Relaxed surfaces of GaY5Te4 (C2/m)

Miller indices refer to the conventional cell with roughly a = 14.4 Å, b = 4.3 Å, c = 10.6 Å, beta = 119.6°. A slab's termination, or an adsorbate's site, needn't be the most stable one. Unless it was free, the lattice is the bulk crystal's, which may come from another functional.

A (31-2) slab (3 Ga, 12 Te and 15 Y atoms), relaxed in RPBE:
30
Lattice="9.7973 0 0 -0.0466 9.8368 0 0 0 21.8593" pbc="T T F"
Te 5.796 1.968 7.636
Te 7.838 5.835 7.621
Ga 0.02 0.008 7.742
Te 1.944 4.01 7.651
Te 3.933 7.874 7.714
Y 2.729 0.932 7.979
Y 8.878 2.719 7.953
Y 4.885 4.934 8.044
Y 0.88 7.118 7.962
Y 6.986 8.896 8.12
Y 9.58 9.811 10.791
Te 2.9 0.983 10.941
Y 5.976 1.726 10.937
Te 8.793 3.088 10.893
Y 1.975 3.942 10.93
Y 7.772 6.157 10.922
Te 1.051 6.901 10.919
Ga 6.851 8.86 10.93
Te 4.955 4.796 10.966
Y 4.122 7.91 11.068
Y 6.715 8.825 13.739
Y 8.863 2.95 13.816
Y 3.071 0.766 13.897
Y 4.87 5.165 13.906
Y 1.222 6.952 13.88
Te 0.018 0.009 14.145
Ga 3.93 7.875 14.118
Te 5.91 2.049 14.239
Te 2.007 3.873 14.208
Te 7.952 5.916 14.224

A (31-2) slab with N added as an adsorbate (3 Ga, 1 N, 12 Te and 15 Y atoms), relaxed in RPBE with the first 19 atoms held:
31
Lattice="9.7973 0 0 -0.0466 9.8368 0 0 0 21.8593" pbc="T T F"
Te 5.796 1.968 6.386
Te 1.944 4.01 6.401
Te 7.838 5.835 6.371
Ga 0.02 0.008 6.492
Te 3.933 7.874 6.464
Y 2.729 0.932 6.729
Y 8.878 2.719 6.703
Y 0.88 7.118 6.712
Y 4.885 4.934 6.794
Y 6.986 8.896 6.87
Y 9.58 9.811 9.541
Te 8.793 3.088 9.643
Te 2.9 0.983 9.691
Y 5.976 1.726 9.687
Y 1.975 3.942 9.68
Te 4.955 4.796 9.716
Y 7.772 6.157 9.672
Te 1.051 6.901 9.669
Ga 6.851 8.86 9.68
Y 4.127 7.927 9.744
Y 6.856 8.872 12.48
Y 3.053 0.89 12.613
Y 8.774 2.891 12.558
Y 4.754 5.287 12.831
Y 1.428 6.914 12.812
Te 1.877 3.733 12.857
Te 7.956 5.905 12.938
Ga 4.102 8.127 12.922
Te 0.02 9.828 12.892
Te 5.878 2.063 12.999
N 3.294 6.518 13.717

A (31-2) slab with N added as an adsorbate (3 Ga, 1 N, 12 Te and 15 Y atoms), relaxed in RPBE with the first 19 atoms held:
31
Lattice="9.7973 0 0 -0.0466 9.8368 0 0 0 21.8593" pbc="T T F"
Te 5.796 1.968 6.386
Te 1.944 4.01 6.401
Te 7.838 5.835 6.371
Ga 0.02 0.008 6.492
Te 3.933 7.874 6.464
Y 2.729 0.932 6.729
Y 8.878 2.719 6.703
Y 0.88 7.118 6.712
Y 4.885 4.934 6.794
Y 6.986 8.896 6.87
Y 9.58 9.811 9.541
Te 8.793 3.088 9.643
Te 2.9 0.983 9.691
Y 5.976 1.726 9.687
Y 1.975 3.942 9.68
Te 4.955 4.796 9.716
Y 7.772 6.157 9.672
Te 1.051 6.901 9.669
Ga 6.851 8.86 9.68
Y 4.125 7.92 10.1
N 4.523 9.042 11.976
Y 6.598 8.746 12.531
Y 8.907 2.925 12.571
Y 1.083 6.864 12.644
Y 3.15 0.602 12.703
Y 4.933 4.963 12.676
Te 2.024 3.823 12.949
Te -0.016 9.809 12.875
Te 7.946 5.861 12.972
Te 6.007 2.054 13.15
Ga 3.843 7.55 13.239
